Relaxed crystal structures

CuSbSe (Pmn21), relaxed in r2SCAN:
{"group": "Pmn2_1", "cell": {"a": 3.819, "b": 5.253, "c": 6.398}, "sites": [["Cu", "2a", 0, 0.2224, 0], ["Sb", "2a", 0, 0.4561, 0.3742], ["Se", "2a", 0, 0.057, 0.6227]]}

Y2GaSbSe (R-3m), relaxed in r2SCAN:
{"group": "R-3m", "cell": {"a": 4.278, "c": 53.209}, "sites": [["Ga", "6c", 0, 0, 0.3361], ["Y", "6c", 0, 0, 0.0406], ["Sb", "6c", 0, 0, 0.7393], ["Y", "6c", 0, 0, 0.4443], ["Se", "6c", 0, 0, 0.1347]]}

Y2ZnSbBr (R-3m), relaxed in r2SCAN:
{"group": "R-3m", "cell": {"a": 4.264, "c": 53.452}, "sites": [["Zn", "6c", 0, 0, 0.3336], ["Y", "6c", 0, 0, 0.0361], ["Sb", "6c", 0, 0, 0.7383], ["Y", "6c", 0, 0, 0.4371], ["Br", "6c", 0, 0, 0.1355]]}

Sc2ZnSbI (R-3m), relaxed in r2SCAN:
{"group": "R-3m", "cell": {"a": 4.288, "c": 49.638}, "sites": [["Zn", "6c", 0, 0, 0.331], ["Sc", "6c", 0, 0, 0.0319], ["Sb", "6c", 0, 0, 0.7293], ["Sc", "6c", 0, 0, 0.4266], ["I", "6c", 0, 0, 0.1293]]}

Sc2ZnSbBr (R-3m), no spin, relaxed in r2SCAN:
{"group": "R-3m", "cell": {"a": 4.158, "c": 49.19}, "sites": [["Zn", "6c", 0, 0, 0.3318], ["Sc", "6c", 0, 0, 0.0337], ["Sb", "6c", 0, 0, 0.7348], ["Sc", "6c", 0, 0, 0.434], ["Br", "6c", 0, 0, 0.1326]]}

NaYZrSbBr (I4/mmm), relaxed in r2SCAN:
{"group": "I4/mmm", "cell": {"a": 4.315, "c": 28.579}, "sites": [["Zr", "4c", 0, 0.5, 0], ["Sb", "4e", 0, 0, 0.0776], ["Y", "4e", 0, 0, 0.4029], ["Na", "4e", 0, 0, 0.1926], ["Br", "4e", 0, 0, 0.2986]]}

NaC6Sb3 (P-3m1), relaxed in r2SCAN:
{"group": "P-3m1", "cell": {"a": 4.275, "c": 22.08}, "sites": [["Sb", "2d", "1/3", "2/3", 0.0369], ["Sb", "2c", 0, 0, 0.136], ["Sb", "2d", "1/3", "2/3", 0.7904], ["Na", "2d", "1/3", "2/3", 0.3039], ["C", "12j", 0.3333, 0, 0.4163]]}

KC6Sb3 (P-3m1), relaxed in r2SCAN:
{"group": "P-3m1", "cell": {"a": 4.286, "c": 23.453}, "sites": [["Sb", "2d", "1/3", "2/3", 0.0338], ["Sb", "2c", 0, 0, 0.13], ["Sb", "2d", "1/3", "2/3", 0.803], ["K", "2d", "1/3", "2/3", 0.3065], ["C", "12j", 0.3333, 0, 0.424]]}

KNaY2ZrSb2Cl2 (P4/nmm), relaxed in r2SCAN:
{"group": "P4/nmm", "origin": 2, "cell": {"a": 4.351, "c": 26.343}, "sites": [["Zr", "2a", 0.75, 0.25, 0], ["Sb", "2c", 0.25, 0.25, 0.0832], ["Y", "2c", 0.25, 0.25, 0.2126], ["Cl", "2c", 0.25, 0.25, 0.3251], ["K", "2c", 0.25, 0.25, 0.4406], ["Cl", "2c", 0.25, 0.25, 0.5615], ["Na", "2c", 0.25, 0.25, 0.6682], ["Sb", "2c", 0.25, 0.25, 0.7818], ["Y", "2c", 0.25, 0.25, 0.8958]]}

KSr2Y2ZrSb2S2Cl (P4/nmm), relaxed in r2SCAN:
{"group": "P4/nmm", "origin": 2, "cell": {"a": 4.332, "c": 33.114}, "sites": [["Zr", "2a", 0.75, 0.25, 0], ["Sb", "2c", 0.25, 0.25, 0.0667], ["Y", "2c", 0.25, 0.25, 0.1782], ["S", "2c", 0.25, 0.25, 0.2653], ["Sr", "2c", 0.25, 0.25, 0.3569], ["Cl", "2c", 0.25, 0.25, 0.4502], ["K", "2c", 0.25, 0.25, 0.5472], ["S", "2c", 0.25, 0.25, 0.6413], ["Sr", "2c", 0.25, 0.25, 0.7306], ["Sb", "2c", 0.25, 0.25, 0.8263], ["Y", "2c", 0.25, 0.25, 0.9164]]}

KCa2Y2ZrSb2Te2Cl (P4/nmm), relaxed in LDA:
{"group": "P4/nmm", "origin": 2, "cell": {"a": 4.31, "c": 32.652}, "sites": [["Zr", "2a", 0.75, 0.25, 0], ["Sb", "2c", 0.25, 0.25, 0.0655], ["Y", "2c", 0.25, 0.25, 0.1677], ["Te", "2c", 0.25, 0.25, 0.2629], ["Ca", "2c", 0.25, 0.25, 0.3592], ["Cl", "2c", 0.25, 0.25, 0.449], ["K", "2c", 0.25, 0.25, 0.5428], ["Te", "2c", 0.25, 0.25, 0.6415], ["Ca", "2c", 0.25, 0.25, 0.7357], ["Sb", "2c", 0.25, 0.25, 0.8286], ["Y", "2c", 0.25, 0.25, 0.9183]]}

KNaCaY2ZrSb2TeBr2 (P4/nmm), relaxed in LDA:
{"group": "P4/nmm", "origin": 2, "cell": {"a": 4.307, "c": 32.489}, "sites": [["Zr", "2a", 0.75, 0.25, 0], ["Sb", "2c", 0.25, 0.25, 0.0658], ["Y", "2c", 0.25, 0.25, 0.1681], ["Te", "2c", 0.25, 0.25, 0.264], ["Na", "2c", 0.25, 0.25, 0.3574], ["Br", "2c", 0.25, 0.25, 0.4483], ["K", "2c", 0.25, 0.25, 0.5476], ["Br", "2c", 0.25, 0.25, 0.6433], ["Ca", "2c", 0.25, 0.25, 0.7341], ["Sb", "2c", 0.25, 0.25, 0.8275], ["Y", "2c", 0.25, 0.25, 0.9178]]}

KNaCaY2ZrSb2SeCl2 (P4/nmm), relaxed in LDA:
{"group": "P4/nmm", "origin": 2, "cell": {"a": 4.213, "c": 31.548}, "sites": [["Zr", "2a", 0.75, 0.25, 0], ["Sb", "2c", 0.25, 0.25, 0.0689], ["Y", "2c", 0.25, 0.25, 0.1786], ["Se", "2c", 0.25, 0.25, 0.2714], ["Na", "2c", 0.25, 0.25, 0.3606], ["Cl", "2c", 0.25, 0.25, 0.4492], ["K", "2c", 0.25, 0.25, 0.5464], ["Cl", "2c", 0.25, 0.25, 0.6392], ["Ca", "2c", 0.25, 0.25, 0.726], ["Sb", "2c", 0.25, 0.25, 0.8204], ["Y", "2c", 0.25, 0.25, 0.9131]]}

KCa2Y2ZrSb2Te2Br (P4/nmm), relaxed in LDA:
{"group": "P4/nmm", "origin": 2, "cell": {"a": 4.33, "c": 32.967}, "sites": [["Zr", "2a", 0.75, 0.25, 0], ["Sb", "2c", 0.25, 0.25, 0.0646], ["Y", "2c", 0.25, 0.25, 0.1654], ["Te", "2c", 0.25, 0.25, 0.2594], ["Ca", "2c", 0.25, 0.25, 0.3539], ["Br", "2c", 0.25, 0.25, 0.4471], ["K", "2c", 0.25, 0.25, 0.5453], ["Te", "2c", 0.25, 0.25, 0.6448], ["Ca", "2c", 0.25, 0.25, 0.7385], ["Sb", "2c", 0.25, 0.25, 0.8307], ["Y", "2c", 0.25, 0.25, 0.9195]]}

KCa4Y3ZrSb3Se4Cl (P4/nmm), relaxed in LDA:
{"group": "P4/nmm", "origin": 2, "cell": {"a": 4.195, "c": 49.567}, "sites": [["Zr", "2a", 0.75, 0.25, 0], ["Sb", "2c", 0.25, 0.25, 0.0439], ["Y", "2c", 0.25, 0.25, 0.1124], ["Sb", "2c", 0.25, 0.25, 0.174], ["Ca", "2c", 0.25, 0.25, 0.2355], ["Se", "2c", 0.25, 0.25, 0.2931], ["Ca", "2c", 0.25, 0.25, 0.3511], ["Se", "2c", 0.25, 0.25, 0.409], ["K", "2c", 0.25, 0.25, 0.4708], ["Cl", "2c", 0.25, 0.25, 0.5332], ["Ca", "2c", 0.25, 0.25, 0.5913], ["Se", "2c", 0.25, 0.25, 0.649], ["Ca", "2c", 0.25, 0.25, 0.707], ["Se", "2c", 0.25, 0.25, 0.7652], ["Y", "2c", 0.25, 0.25, 0.8232], ["Sb", "2c", 0.25, 0.25, 0.8845], ["Y", "2c", 0.25, 0.25, 0.9434]]}
